Relaxed structures: amorphous C65B25N10 at 2.802 g/cm³

A learned potential made each cell by melting and quenching, and DFT then relaxed it at 0 K.

A cell of the glass, at a fixed density (B24C63N10), relaxed in r2SCAN+rVV10:
97
Lattice="8.816 0 0 0 8.816 0 0 0 8.816" pbc="T T T"
B 0.471 2.846 0.045
C 7.014 6.329 0.025
C 7.426 2.46 0.096
B 8.321 5.434 0.15
C 5.193 2.916 0.172
C 5.648 8.332 0.343
N 3.592 1.198 0.409
C 2.477 6.852 0.409
B 5.97 5.036 0.498
C 0.425 8.251 0.463
C 7.598 1.14 0.563
C 3.75 2.681 0.567
N 4.609 5.53 0.709
C 6.43 3.429 0.86
C 6.521 7.409 0.999
B 4.552 0.349 1.085
N 0.082 5.339 1.423
C 0.639 2.772 1.637
B 1.015 4.284 1.608
C 2.926 7.149 1.678
C 3.243 3.134 1.925
B 4.295 6.365 1.872
C 7.83 0.89 1.999
B 0.2 8.61 1.95
C 2.441 4.378 2.121
C 1.931 2.418 2.274
B 6.828 3.329 2.441
C 6.292 7.686 2.391
N 4.501 0.456 2.514
C 8.206 2.363 2.521
B 8.34 5.508 2.721
C 6.809 0.202 2.934
N 7.073 4.868 3.033
C 2.402 7.73 2.997
C 5.377 6.863 3.14
C 5.645 2.606 3.249
C 4.156 3.097 3.208
C 2.873 5.149 3.199
C 1.116 8.567 3.199
C 5.597 1.052 3.279
C 2.007 1.974 3.541
C 8.768 7.658 3.465
B 3.668 8.589 3.543
B 5.969 5.501 3.629
C 3.976 4.467 3.769
C 0.521 6.224 3.766
C 2.103 6.363 3.756
B 8.533 1.849 3.942
C 1.058 1.02 4.135
C 7.547 8.235 4.054
C 3.202 2.359 4.245
N 4.649 7.506 4.302
C 3.73 1.002 4.664
C 4.891 4.983 4.734
C 5.23 1.009 4.793
B 6.081 2.491 4.811
N 7.631 2.155 5.06
C 0.152 6.01 5.112
N 2.535 6.415 5.168
C 6.861 7.962 5.24
B 4.118 6.31 5.286
C 5.47 8.461 5.338
B 2.684 3.284 5.485
C 1.429 0.794 5.611
C 5.646 3.957 5.565
C 7.693 5.82 5.618
C 2.894 0.612 5.746
B 8.601 3.17 5.783
C 1.248 3.653 5.823
B 7.034 4.529 6.007
B 1.313 6.029 6.146
C 7.087 6.916 6.213
B 2.719 7.381 6.4
B 7.829 1.686 6.514
B 1.09 2.123 6.531
C 0.684 8.614 6.514
C 4.883 3.451 6.686
N 4.076 6.862 6.72
C 4.749 8.228 6.746
C 3.48 3.643 6.753
C 3.425 0.184 6.935
C 7.795 3.838 7.046
C 1.313 4.703 7.023
C 1.322 7.481 7.126
C 8.444 0.426 7.152
C 7.033 2.612 7.514
C 6.595 6.982 7.541
C 5.582 2.768 7.649
C 2.697 4.599 7.699
C 5.719 8.028 7.808
C 0.086 4.332 7.948
N 1.64 2.089 7.96
B 2.752 0.969 8.134
B 2.804 3.134 8.168
C 8.331 0.229 8.535
B 3.427 5.747 8.54
C 1.321 7.432 8.587

A cell of the glass, at a fixed density (B26C67N10), relaxed in r2SCAN+rVV10:
103
Lattice="8.9896 0 0 0 8.9896 0 0 0 8.9896" pbc="T T T"
N 4.794 8.054 0.038
B 6.177 3.611 0.201
B 5.634 0.387 0.435
C 2.126 3.104 0.363
C 8.738 3.444 0.39
C 1.389 8.206 0.391
C 6.808 7.055 0.54
C 7.829 8.068 0.505
C 8.506 1.995 0.638
C 3.232 3.824 0.616
C 2.073 1.747 0.795
C 2.479 7.069 0.785
B 3.803 7.713 1.048
N 0.665 5.537 1.227
C 5.436 5.37 1.331
C 0.697 1.421 1.387
C 6.262 2.642 1.552
B 0.211 4.283 1.63
C 6.481 6.27 1.573
C 7.429 1.873 1.674
C 0.764 8.953 1.667
C 3.907 3.653 1.786
B 1.768 6.144 1.832
C 8.319 8.522 1.913
C 5.221 0.479 1.974
C 2.859 1.546 1.994
C 4.896 4.52 2.255
C 4.038 8.577 2.341
C 7.435 0.654 2.369
C 2.852 0.287 2.636
B 5.191 2.005 2.569
C 3.577 2.578 2.648
B 0.687 2.213 2.77
N 0.742 3.647 2.786
C 7.034 6.572 2.896
C 8.217 7.402 2.86
N 2.349 5.587 2.999
C 6.248 0.258 3.118
C 4.394 7.436 3.231
B 1.455 0.044 3.262
B 1.928 4.238 3.356
B 3.602 6.117 3.431
B 6.071 7.737 3.621
C 5.276 4.355 3.653
C 7.412 5.501 3.834
C 0.101 7.064 3.847
N 1.084 1.42 3.85
C 5.781 1.463 4
C 2.947 3.196 3.982
C 6.706 4.333 4.044
N 1.157 7.878 4.157
C 4.395 5.31 4.445
C 8.672 5.808 4.422
C 4.204 3.829 4.575
B 2.08 2.039 4.711
C 6.9 1.991 4.791
C 7.359 3.297 4.756
B 4.619 7.732 4.764
C 4.706 1.309 5.027
C 4.109 0.095 5.233
C 6.38 7.588 5.215
C 0.248 4.895 5.304
B 1.896 7.734 5.311
C 8.553 3.662 5.494
C 4.82 6.305 5.452
B 4.474 2.77 5.656
B 6.455 6.144 5.723
B 7.267 1.055 5.935
C 2.787 8.921 5.892
C 2.176 1.243 6.039
C 1.488 5.147 6.001
C 1.965 6.477 6.19
C 6.719 8.585 6.231
C 8.947 2.837 6.538
C 2.13 4.152 6.705
B 4.233 5.896 6.815
C 8.089 1.776 7.005
N 4.337 3.212 6.984
N 6.688 5.639 6.992
C 1.244 3.025 7.237
C 3.541 4.421 7.2
C 1.771 1.581 7.272
C 2.752 6.789 7.338
B 2.992 8.291 7.283
C 6.622 8.317 7.558
B 7.822 5.338 7.849
C 5.478 5.952 7.811
B 6.945 2.674 7.898
B 5.181 2.526 7.959
N 0.003 6.205 7.975
B 3.983 0.175 8.271
C 7.862 1.408 8.402
C 5.871 7.262 8.374
B 2.044 0.613 8.528
N 4.787 1.271 8.515
C 1.04 3.717 8.608
C 7.594 3.999 8.608
C 2.562 6.042 8.629
C 7.094 0.168 8.683
C 3.598 4.856 8.688
B 1.071 5.369 8.715
B 0.107 7.424 8.75
C 5.108 5.014 8.936

A cell of the glass, at a fixed density (B26C67N10), relaxed in r2SCAN+rVV10:
103
Lattice="8.9896 0 0 0 8.9896 0 0 0 8.9896" pbc="T T T"
C 2.238 1.109 0.046
C 6.811 1.77 0.205
C 0.945 1.885 0.333
B 3.317 2.141 0.315
C 3.404 7.874 0.447
C 4.727 8.526 0.363
B 5.51 2.868 0.549
C 7.637 0.624 0.698
C 8.7 5.04 0.704
C 0.927 5.676 0.813
B 6.158 5.17 0.916
N 1.202 7.974 0.924
C 2.363 8.876 1.053
B 3.664 6.497 1.226
C 3.234 3.078 1.489
C 7.578 5.255 1.498
C 1.354 6.816 1.547
C 0.913 2.363 1.746
C 5.096 6.057 1.722
C 5.237 8.63 1.766
C 4.547 3.451 1.931
C 5.785 7.335 2.149
C 7.905 0.856 2.198
C 1.993 3.208 2.152
C 2.522 6.663 2.414
C 5.529 0.74 2.509
C 2.535 0.094 2.619
C 8.785 2.035 2.573
C 7.069 7.333 2.623
C 7.677 6.026 2.789
B 4.474 4.916 2.896
B 4.943 2.146 2.965
B 1.811 4.335 3.118
C 7.761 8.518 3.092
C 6.797 0.663 3.226
B 8.316 3.424 3.176
C 2.89 5.427 3.246
C 2.651 7.881 3.207
N 7.015 3.773 3.644
C 8.872 5.897 3.587
C 2.609 1.113 3.73
C 0.372 4.503 3.726
C 3.734 1.874 3.967
C 6.071 2.759 4.011
B 6.848 5.175 3.977
B 8.825 8.258 4.17
N 0.362 6.881 4.344
C 6.864 1.526 4.445
C 4.972 4.855 4.573
B 8.465 1.762 4.692
C 2.831 5.896 4.688
B 2.974 7.667 4.717
N 0.288 0.46 4.948
B 1.674 1.033 4.958
C 3.877 2.708 5.132
C 5.205 3.418 5.057
C 0.408 4.186 5.22
C 6.101 5.895 5.154
B 5.694 7.392 5.202
N 4.373 8.038 5.174
C 3.87 5.327 5.377
B 1.461 6.439 5.429
C 0.036 2.924 5.64
C 6.179 0.854 5.69
B 4.637 0.386 5.782
C 6.684 8.385 5.82
C 0.76 5.204 6.102
C 2.967 2.893 6.163
C 2.049 7.665 6.2
C 1.903 1.879 6.297
N 5.877 3.372 6.325
C 7.855 7.932 6.379
B 8.949 0.049 6.494
B 6.346 2.114 6.65
B 3.549 7.726 6.643
C 4.052 5.084 6.848
C 6.389 5.984 6.881
C 0.557 2.407 6.96
N 3.814 0.247 7.075
C 3.029 4.001 7.1
C 7.81 6.581 7.148
N 1.302 8.552 7.139
B 5.606 4.542 7.22
B 8.805 5.338 7.26
B 2.296 0.702 7.437
C 8.567 1.316 7.474
C 4.07 6.479 7.523
C 5.481 6.839 7.701
C 7.268 2.004 7.87
C 2.105 4.136 8.103
C 0.876 3.23 8.224
B 4.486 0.705 8.339
B 7.323 3.535 8.345
C 8.665 4.219 8.415
C 8.121 7.528 8.35
C 5.813 7.83 8.624
B 0.501 8.278 8.6
N 4.565 2.089 8.673
N 6.047 4.179 8.734
C 3.121 6.643 8.66
C 8.947 0.815 8.863
B 2.11 5.502 8.862
C 7.134 8.225 8.985
